Relaxed structures from a DFT study of interstitial Fe at the 90° Shockley partial in Si (Fd-3m)

They can include metastable forms and reference structures, such as a clean host or a free molecule. Learned potentials proposed many of the starting structures, and made any amorphous part.

The defect in the dipole's cell (FeSi576, charge +1, net moment 3 μB), relaxed in r2SCAN:
577
Lattice="18.8602 -18.9094 0.0129 21.0645 18.9094 -0.0214 0 0 15.3992" pbc="T T T"
Si 19.646 -16.152 0.02
Si 21.834 -15.35 0.022
Si 15.077 -12.997 0.01
Si 21.739 -12.992 0.014
Si 17.298 -12.202 0.017
Si 23.924 -12.164 0.012
Si 10.545 -9.854 0.017
Si 17.263 -9.835 0.012
Si 23.895 -9.823 0.008
Si 19.489 -9.052 0.011
Si 19.519 -6.69 0.011
Si 8.26 -5.882 0.011
Si 15.07 -5.896 0.005
Si 21.747 -5.901 0.006
Si 28.329 -5.949 0.018
Si 28.356 -3.61 0.022
Si 15.168 -3.529 0.004
Si 21.851 -3.542 0.006
Si 3.685 -2.758 0.021
Si 17.441 -2.756 0.004
Si 24.085 -2.753 -0.003
Si 17.738 -0.405 0.012
Si 1.09 0.395 0.029
Si 20.257 2.749 0.005
Si 7.343 2.79 0.002
Si 13.745 2.895 0.016
Si 29.307 3.439 0.04
Si 22.506 3.544 0.004
Si 15.954 3.606 0.006
Si 29.353 5.835 0.022
Si 16.016 5.942 0.009
Si 22.616 5.902 0.003
Si 18.226 6.712 0.003
Si 24.859 6.678 0.006
Si 31.598 6.656 -0.008
Si 24.892 9.045 0.004
Si 11.643 9.062 -0.011
Si 18.249 9.059 0.005
Si 13.85 9.825 0.023
Si 20.458 9.846 -0.002
Si 27.127 9.829 0.015
Si 20.426 12.202 -0.005
Si 27.104 12.205 0.002
Si 16.021 12.942 -0.012
Si 22.635 12.992 -0.004
Si 22.541 15.351 -0.006
Si 18.116 16.116 -0.009
Si 30.564 -2.891 0.135
Si 3.354 -0.399 0.081
Si 7.633 0.427 0.073
Si 13.826 12.159 0.053
Si 13.35 0.613 0.262
Si 31.063 -0.646 0.589
Si 11.136 0.616 1.255
Si 33.249 -0.677 1.557
Si 11.72 -3.425 1.807
Si 10.58 2.867 1.76
Si 16.326 -16.149 1.947
Si 18.53 -15.347 1.947
Si 18.425 -12.988 1.94
Si 25.026 -12.959 1.923
Si 13.915 -12.255 1.941
Si 20.633 -12.199 1.938
Si 13.895 -9.86 1.931
Si 20.597 -9.841 1.933
Si 27.187 -9.819 1.906
Si 16.135 -9.061 1.94
Si 29.406 -9.096 1.925
Si 9.427 -9.037 1.945
Si 22.806 -9.043 1.934
Si 29.398 -6.776 1.93
Si 16.167 -6.684 1.941
Si 22.832 -6.692 1.931
Si 9.435 -6.634 1.932
Si 18.414 -5.906 1.937
Si 25.047 -5.911 1.924
Si 11.687 -5.824 1.87
Si 25.134 -3.559 1.926
Si 18.517 -3.542 1.939
Si 33.752 -2.914 1.941
Si 20.768 -2.751 1.928
Si 14.057 -2.701 1.908
Si 21.044 -0.399 1.911
Si 27.602 -0.431 1.877
Si 23.316 0.389 1.86
Si 37.724 0.399 1.917
Fe 33.661 1.522 1.868
Si 23.614 2.74 1.917
Si 4.081 2.76 1.936
Si 16.966 2.757 1.936
Si 19.191 3.547 1.932
Si 25.905 3.491 1.915
Si 6.232 3.608 1.906
Si 12.713 3.73 1.921
Si 19.297 5.903 1.929
Si 25.983 5.867 1.921
Si 32.72 5.859 1.927
Si 12.736 6.038 1.93
Si 14.95 6.74 1.934
Si 21.521 6.697 1.928
Si 8.345 6.767 1.862
Si 28.264 9.032 1.939
Si 14.954 9.068 1.944
Si 21.557 9.057 1.927
Si 17.154 9.849 1.929
Si 23.781 9.845 1.927
Si 17.119 12.194 1.927
Si 23.758 12.21 1.925
Si 19.316 12.979 1.923
Si 25.981 13.008 1.928
Si 19.221 15.329 1.917
Si 21.406 16.14 1.918
Si 21.094 18.5 1.927
Si 31.594 -6.01 2.015
Si 4.837 -3.535 1.95
Si 27.35 -2.789 1.953
Si 7.06 -2.706 1.958
Si 14.53 -0.372 2.009
Si 4.483 0.413 2.002
Si 16.747 0.401 1.96
Si 30.307 2.649 2.043
Si 32.604 3.485 2.005
Si 28.243 6.633 1.961
Si 31.562 -3.683 2.079
Si 6.795 -0.34 2.108
Si 29.805 0.324 2.305
Si 11.235 -0.342 3.462
Si 34.338 0.322 3.726
Si 9.472 3.683 3.695
Si 26.09 -9.07 3.838
Si 12.775 -9.032 3.849
Si 26.091 -6.742 3.848
Si 12.793 -6.631 3.825
Si 24.071 -2.76 3.846
Si 10.66 -2.649 3.754
Si 24.289 -0.406 3.821
Si 36.621 -0.432 3.805
Si 26.505 0.367 3.772
Si 13.686 2.783 3.827
Si 22.519 3.54 3.844
Si 22.627 5.904 3.847
Si 9.452 6.008 3.764
Si 24.873 6.684 3.844
Si 24.91 9.06 3.846
Si 27.147 12.253 3.848
Si 22.625 12.983 3.848
Si 22.524 15.34 3.844
Si 18.129 16.13 3.845
Si 19.653 -16.146 3.873
Si 21.839 -15.343 3.871
Si 15.076 -13.002 3.868
Si 21.736 -12.991 3.864
Si 17.298 -12.208 3.865
Si 23.929 -12.194 3.858
Si 10.542 -9.859 3.869
Si 23.89 -9.851 3.855
Si 17.265 -9.843 3.861
Si 19.49 -9.058 3.859
Si 19.521 -6.698 3.856
Si 28.307 -6.04 3.851
Si 15.054 -5.87 3.864
Si 21.744 -5.904 3.855
Si 8.322 -5.802 3.866
Si 28.326 -3.733 3.859
Si 34.826 -3.604 3.896
Si 15.127 -3.492 3.869
Si 21.845 -3.549 3.85
Si 8.312 -3.388 3.856
Si 3.66 -2.767 3.866
Si 17.42 -2.743 3.865
Si 3.341 -0.407 3.873
Si 17.722 -0.392 3.921
Si 1.11 0.404 3.851
Si 13.431 0.425 3.901
Si 19.993 0.397 3.87
Si 20.269 2.749 3.854
Si 26.956 2.698 3.885
Si 34.02 2.737 3.9
Si 7.298 2.892 3.857
Si 36.24 3.542 3.857
Si 15.902 3.554 3.856
Si 29.345 5.823 3.916
Si 15.993 5.907 3.858
Si 31.595 6.649 3.869
Si 18.208 6.689 3.852
Si 11.644 6.774 3.851
Si 18.238 9.041 3.85
Si 11.639 9.094 3.857
Si 13.858 9.818 3.876
Si 20.448 9.835 3.853
Si 27.148 9.861 3.856
Si 13.841 12.143 3.906
Si 20.418 12.191 3.851
Si 16.022 12.958 3.863
Si 30.462 -2.871 4.019
Si 29.28 3.424 3.997
Si 7.706 0.603 4.124
Si 29.906 -0.62 4.518
Si 9.909 0.607 5.124
Si 27.692 -0.615 5.516
Si 10.448 2.851 5.627
Si 11.711 -3.434 5.739
Si 33.415 -0.412 5.719
Si 37.726 0.397 5.723
Si 8.359 6.749 5.714
Si 16.323 -16.153 5.8
Si 18.526 -15.354 5.802
Si 18.419 -12.994 5.794
Si 25.025 -12.944 5.796
Si 13.941 -12.206 5.788
Si 20.628 -12.206 5.79
Si 13.914 -9.829 5.773
Si 20.589 -9.849 5.787
Si 27.195 -9.827 5.759
Si 22.797 -9.059 5.78
Si 29.402 -9.063 5.792
Si 9.425 -9.041 5.795
Si 16.15 -9.047 5.783
Si 16.18 -6.679 5.779
Si 22.816 -6.712 5.781
Si 29.398 -6.74 5.799
Si 9.433 -6.642 5.789
Si 31.604 -5.998 5.84
Si 18.424 -5.905 5.78
Si 25.027 -5.943 5.773
Si 11.681 -5.832 5.764
Si 4.821 -3.552 5.783
Si 25.087 -3.608 5.775
Si 18.53 -3.546 5.779
Si 27.296 -2.896 5.764
Si 20.779 -2.751 5.778
Si 33.706 -2.783 5.79
Si 7.03 -2.708 5.772
Si 14.017 -2.695 5.817
Si 21.06 -0.401 5.789
Si 4.322 0.408 5.825
Si 16.588 0.407 5.844
Si 23.297 0.403 5.769
Si 4.083 2.772 5.785
Si 16.953 2.75 5.783
Si 23.588 2.753 5.783
Si 19.187 3.539 5.776
Si 25.856 3.529 5.788
Si 32.838 3.516 5.807
Si 6.24 3.63 5.801
Si 12.66 3.584 5.753
Si 12.704 5.929 5.761
Si 19.295 5.899 5.776
Si 25.967 5.894 5.781
Si 32.78 5.891 5.782
Si 14.916 6.696 5.783
Si 21.522 6.687 5.774
Si 28.223 6.667 5.812
Si 14.938 9.037 5.797
Si 21.556 9.048 5.775
Si 28.255 9.052 5.789
Si 17.145 9.817 5.776
Si 23.781 9.833 5.773
Si 17.123 12.16 5.774
Si 23.753 12.198 5.77
Si 19.312 12.981 5.775
Si 25.974 12.993 5.772
Si 19.226 15.338 5.775
Si 21.413 16.144 5.772
Si 21.122 18.508 5.754
Si 31.58 -3.673 5.891
Si 6.53 -0.374 5.885
Si 14.266 -0.334 5.946
Si 30.617 2.681 5.887
Si 31.226 0.377 6.161
Si 9.816 -0.374 7.309
Si 26.77 0.332 7.53
Si 10.41 -2.682 7.597
Si 24.448 -0.41 7.635
Si 34.522 0.377 7.61
Si 9.468 3.676 7.586
Si 9.443 5.998 7.641
Si 19.653 -16.149 7.726
Si 21.839 -15.347 7.724
Si 15.073 -12.995 7.718
Si 21.742 -12.989 7.715
Si 17.295 -12.201 7.718
Si 23.927 -12.16 7.712
Si 10.547 -9.859 7.72
Si 17.263 -9.835 7.714
Si 23.9 -9.818 7.708
Si 12.784 -9.051 7.7
Si 19.489 -9.051 7.711
Si 26.108 -9.037 7.684
Si 12.814 -6.665 7.676
Si 19.519 -6.69 7.711
Si 26.127 -6.698 7.698
Si 8.259 -5.881 7.712
Si 15.069 -5.895 7.706
Si 21.747 -5.901 7.706
Si 28.34 -5.931 7.719
Si 28.382 -3.586 7.725
Si 34.809 -3.629 7.687
Si 8.186 -3.508 7.7
Si 15.167 -3.529 7.704
Si 21.851 -3.541 7.706
Si 3.685 -2.758 7.723
Si 17.44 -2.755 7.704
Si 24.085 -2.752 7.697
Si 17.737 -0.406 7.712
Si 36.731 -0.41 7.668
Si 1.095 0.398 7.739
Si 19.975 0.399 7.693
Si 20.254 2.749 7.706
Si 27.017 2.693 7.666
Si 34.015 2.709 7.723
Si 7.345 2.79 7.701
Si 13.745 2.894 7.715
Si 29.324 3.436 7.748
Si 22.502 3.544 7.707
Si 36.228 3.549 7.707
Si 15.953 3.605 7.705
Si 29.358 5.833 7.721
Si 16.016 5.941 7.708
Si 22.615 5.902 7.704
Si 11.648 6.74 7.681
Si 18.226 6.711 7.702
Si 24.859 6.679 7.708
Si 31.605 6.651 7.704
Si 24.892 9.046 7.704
Si 11.644 9.063 7.688
Si 18.249 9.058 7.705
Si 13.85 9.826 7.722
Si 20.458 9.846 7.7
Si 27.126 9.829 7.716
Si 20.426 12.202 7.7
Si 27.104 12.205 7.703
Si 16.022 12.943 7.688
Si 22.635 12.993 7.697
Si 22.542 15.351 7.698
Si 18.108 16.133 7.692
Si 30.596 -2.852 7.849
Si 3.357 -0.399 7.786
Si 7.633 0.428 7.773
Si 13.827 12.159 7.754
Si 13.35 0.612 7.962
Si 31.137 -0.608 8.347
Si 11.136 0.616 8.954
Si 33.338 -0.603 9.361
Si 11.72 -3.424 9.506
Si 10.579 2.867 9.459
Si 16.326 -16.146 9.645
Si 18.529 -15.345 9.647
Si 18.425 -12.987 9.64
Si 25.027 -12.959 9.623
Si 13.897 -12.254 9.64
Si 20.633 -12.197 9.637
Si 13.893 -9.861 9.631
Si 20.599 -9.84 9.633
Si 27.188 -9.819 9.605
Si 16.133 -9.061 9.64
Si 29.406 -9.095 9.623
Si 9.428 -9.036 9.644
Si 22.807 -9.041 9.633
Si 29.4 -6.776 9.628
Si 16.166 -6.685 9.641
Si 22.834 -6.691 9.63
Si 9.435 -6.633 9.631
Si 18.413 -5.906 9.636
Si 25.049 -5.909 9.622
Si 11.687 -5.823 9.57
Si 25.138 -3.557 9.624
Si 18.517 -3.542 9.639
Si 33.748 -2.893 9.629
Si 20.767 -2.751 9.627
Si 14.057 -2.701 9.608
Si 21.044 -0.399 9.611
Si 27.605 -0.427 9.573
Si 23.316 0.39 9.56
Si 37.712 0.403 9.621
Si 23.616 2.74 9.617
Si 4.087 2.76 9.635
Si 16.964 2.756 9.636
Si 32.731 3.39 9.635
Si 19.189 3.547 9.633
Si 25.909 3.49 9.614
Si 6.236 3.609 9.605
Si 12.713 3.729 9.62
Si 32.719 5.806 9.623
Si 19.296 5.903 9.629
Si 25.985 5.867 9.62
Si 12.735 6.037 9.629
Si 14.95 6.738 9.633
Si 21.52 6.696 9.628
Si 8.345 6.768 9.561
Si 28.266 9.031 9.638
Si 14.954 9.066 9.643
Si 21.556 9.056 9.628
Si 17.153 9.848 9.628
Si 23.781 9.845 9.627
Si 17.118 12.193 9.627
Si 23.758 12.209 9.625
Si 19.311 12.987 9.623
Si 25.981 13.008 9.628
Si 19.213 15.339 9.618
Si 21.4 16.142 9.619
Si 21.085 18.501 9.629
Si 31.593 -6.011 9.715
Si 4.838 -3.536 9.651
Si 27.355 -2.785 9.651
Si 7.06 -2.706 9.658
Si 14.529 -0.373 9.709
Si 4.487 0.414 9.704
Si 16.746 0.401 9.66
Si 30.38 2.649 9.73
Si 28.246 6.632 9.659
Si 31.574 -3.687 9.78
Si 6.797 -0.34 9.809
Si 29.802 0.342 10.001
Si 11.235 -0.342 11.162
Si 34.248 0.34 11.375
Si 9.472 3.683 11.395
Si 26.09 -9.07 11.537
Si 12.775 -9.03 11.547
Si 26.091 -6.743 11.547
Si 12.793 -6.631 11.525
Si 28.307 -6.041 11.549
Si 21.845 -3.549 11.549
Si 24.071 -2.759 11.543
Si 10.66 -2.649 11.454
Si 24.292 -0.405 11.52
Si 36.564 -0.417 11.49
Si 1.108 0.403 11.548
Si 26.51 0.369 11.469
Si 33.985 2.706 11.531
Si 13.685 2.783 11.527
Si 22.519 3.54 11.542
Si 36.213 3.532 11.54
Si 22.627 5.903 11.546
Si 9.451 6.007 11.463
Si 24.873 6.683 11.543
Si 18.237 9.041 11.55
Si 24.91 9.059 11.546
Si 20.416 12.192 11.547
Si 27.148 12.252 11.548
Si 22.623 12.983 11.547
Si 22.523 15.34 11.541
Si 18.107 16.144 11.54
Si 19.661 -16.147 11.565
Si 21.845 -15.342 11.568
Si 15.066 -13.011 11.559
Si 21.737 -12.991 11.562
Si 17.29 -12.213 11.562
Si 23.929 -12.194 11.557
Si 10.545 -9.865 11.563
Si 23.891 -9.851 11.554
Si 17.263 -9.848 11.559
Si 19.488 -9.06 11.557
Si 19.52 -6.699 11.555
Si 15.054 -5.869 11.563
Si 21.744 -5.905 11.553
Si 8.323 -5.802 11.565
Si 28.328 -3.734 11.556
Si 34.813 -3.61 11.582
Si 15.127 -3.492 11.569
Si 8.312 -3.388 11.555
Si 3.659 -2.768 11.566
Si 17.42 -2.742 11.565
Si 3.339 -0.408 11.572
Si 17.722 -0.392 11.62
Si 13.431 0.425 11.601
Si 19.993 0.397 11.57
Si 20.269 2.749 11.553
Si 26.978 2.698 11.575
Si 7.299 2.892 11.558
Si 15.901 3.554 11.556
Si 29.352 5.824 11.614
Si 15.993 5.907 11.558
Si 31.602 6.642 11.552
Si 18.207 6.689 11.552
Si 11.644 6.772 11.55
Si 11.638 9.092 11.556
Si 13.857 9.814 11.574
Si 20.446 9.836 11.551
Si 27.149 9.861 11.555
Si 13.841 12.136 11.604
Si 16.019 12.956 11.561
Si 30.463 -2.873 11.712
Si 29.314 3.426 11.675
Si 7.707 0.602 11.824
Si 29.903 -0.62 12.2
Si 9.91 0.607 12.824
Si 27.694 -0.617 13.213
Si 10.448 2.851 13.328
Si 11.711 -3.434 13.439
Si 33.399 -0.424 13.408
Si 37.703 0.389 13.408
Si 8.358 6.747 13.413
Si 21.108 18.505 13.444
Si 16.328 -16.158 13.474
Si 18.53 -15.356 13.486
Si 18.417 -12.997 13.489
Si 25.024 -12.945 13.496
Si 13.941 -12.205 13.483
Si 20.626 -12.207 13.488
Si 20.588 -9.851 13.485
Si 13.915 -9.829 13.471
Si 27.193 -9.83 13.457
Si 22.796 -9.06 13.478
Si 29.4 -9.067 13.491
Si 9.426 -9.043 13.488
Si 16.151 -9.047 13.481
Si 16.18 -6.679 13.478
Si 22.815 -6.713 13.479
Si 29.394 -6.746 13.497
Si 9.434 -6.643 13.486
Si 31.601 -6.007 13.535
Si 18.425 -5.905 13.48
Si 25.025 -5.945 13.471
Si 11.681 -5.832 13.464
Si 4.821 -3.553 13.481
Si 25.083 -3.609 13.472
Si 18.531 -3.546 13.478
Si 27.291 -2.899 13.458
Si 20.78 -2.751 13.476
Si 33.699 -2.788 13.483
Si 7.03 -2.709 13.471
Si 14.018 -2.695 13.517
Si 21.062 -0.401 13.488
Si 4.323 0.407 13.522
Si 16.588 0.407 13.544
Si 23.3 0.403 13.468
Si 4.083 2.772 13.484
Si 16.953 2.75 13.483
Si 23.593 2.753 13.477
Si 19.187 3.54 13.475
Si 25.863 3.528 13.475
Si 32.835 3.524 13.475
Si 6.24 3.629 13.501
Si 12.66 3.584 13.454
Si 12.704 5.929 13.461
Si 19.295 5.9 13.476
Si 25.968 5.894 13.478
Si 32.779 5.895 13.472
Si 14.916 6.696 13.483
Si 21.522 6.687 13.472
Si 28.223 6.667 13.507
Si 14.937 9.036 13.497
Si 21.556 9.048 13.473
Si 28.256 9.052 13.487
Si 17.145 9.818 13.476
Si 23.781 9.833 13.472
Si 17.121 12.161 13.471
Si 23.753 12.198 13.468
Si 19.309 12.982 13.47
Si 25.974 12.993 13.471
Si 19.22 15.339 13.463
Si 21.409 16.143 13.467
Si 31.575 -3.685 13.583
Si 6.53 -0.375 13.584
Si 14.266 -0.334 13.646
Si 30.616 2.684 13.589
Si 31.211 0.376 13.844
Si 9.816 -0.374 15.01
Si 26.772 0.329 15.229
Si 10.41 -2.682 15.297
Si 24.449 -0.411 15.334
Si 34.553 0.364 15.261
Si 34.058 2.734 15.345
Si 9.467 3.676 15.287
Si 9.442 5.998 15.34
Si 12.785 -9.052 15.398
Si 26.103 -9.045 15.383
Si 12.815 -6.666 15.376
Si 26.117 -6.708 15.397
Si 34.808 -3.629 15.382
Si 8.187 -3.509 15.399
Si 36.742 -0.433 15.37
Si 19.976 0.399 15.392
Si 27.007 2.692 15.361
Si 36.267 3.546 15.384
Si 11.647 6.74 15.381
